Relaxed structures: β-Ga2O3/β-Al0.25Ga1.75O3 on β-AlIn0.25Ga0.75O3(001)

Each layer is strained to the substrate's lattice, and an alloy is one ordered cell. In a superlattice, the layers' middles were held while the interfaces relaxed.

A superlattice of the two layers (Al3Ga37O60), relaxed in r2SCAN:
100
Lattice="12.213 0 0 0 3.021 0 5.2759 0 28.1757" pbc="T T T"
O 1.856 0 0.605
O 7.918 1.51 0.663
Ga 10.8 0 1.142
Ga 4.758 1.51 1.163
O 5.766 0 1.448
O 11.801 1.51 1.437
Al 7.601 0 1.77
Ga 1.508 1.51 1.762
O 9.429 0 2.41
O 3.403 1.51 2.451
O 7.422 1.51 3.121
O 1.34 0 3.165
Ga 9.294 1.51 3.821
Ga 3.236 0 3.859
O 5.139 0 4.186
O 11.199 1.51 4.157
Ga 12.204 0 4.45
Ga 6.139 1.51 4.488
O 8.928 0 4.986
O 2.878 1.51 5.022
O 12.67 0 6.218
O 6.536 1.51 6.28
Ga 9.405 0 6.756
Ga 3.374 1.51 6.789
O 10.407 1.51 7.047
O 4.382 0 7.072
Al 6.215 0 7.386
Ga 12.328 1.51 7.377
O 8.039 0 8.027
O 2.01 1.51 8.066
O 6.033 1.51 8.736
O 12.16 0 8.778
Ga 7.903 1.51 9.438
Ga 1.843 0 9.475
O 3.747 0 9.8
O 9.808 1.51 9.77
Ga 10.812 0 10.065
Ga 4.749 1.51 10.103
O 7.536 0 10.603
O 13.703 1.51 10.639
O 11.274 0 11.835
O 5.147 1.51 11.898
Ga 8.011 0 12.375
Ga 14.198 1.51 12.405
O 2.993 0 12.697
O 9.011 1.51 12.666
Al 4.832 0 13.007
Ga 10.93 1.51 12.994
O 6.652 0 13.656
O 12.832 1.51 13.681
O 10.764 0 14.395
O 4.649 1.51 14.36
Ga 12.656 0 15.087
Ga 6.523 1.51 15.075
O 14.558 0 15.427
O 8.431 1.51 15.407
Ga 9.434 0 15.706
Ga 3.35 1.51 15.704
O 6.169 0 16.239
O 12.285 1.51 16.245
O 9.902 0 17.478
O 3.808 1.51 17.481
Ga 6.641 0 18.015
Ga 12.751 1.51 18.018
O 13.748 0 18.308
O 7.641 1.51 18.308
Ga 15.651 0 18.645
Ga 9.544 1.51 18.645
O 5.324 0 19.335
O 11.431 1.51 19.335
O 9.377 0 20.047
O 15.484 1.51 20.047
Ga 11.263 0 20.738
Ga 5.157 1.51 20.738
O 13.166 0 21.075
O 7.06 1.51 21.075
Ga 8.058 0 21.366
Ga 14.165 1.51 21.366
O 4.793 0 21.9
O 10.899 1.51 21.9
O 8.526 0 23.139
O 14.632 1.51 23.139
Ga 5.26 0 23.673
Ga 11.366 1.51 23.673
O 12.364 0 23.957
O 6.26 1.51 23.965
Ga 14.262 0 24.303
Ga 8.166 1.51 24.304
O 16.151 0 24.987
O 10.05 1.51 24.994
O 8 0 25.707
O 14.097 1.51 25.707
Ga 9.893 0 26.403
Ga 15.981 1.51 26.386
O 11.798 0 26.729
O 5.669 1.51 26.722
Ga 6.668 0 27.01
Ga 12.792 1.51 27.049
O 15.607 0 27.547
O 9.541 1.51 27.569
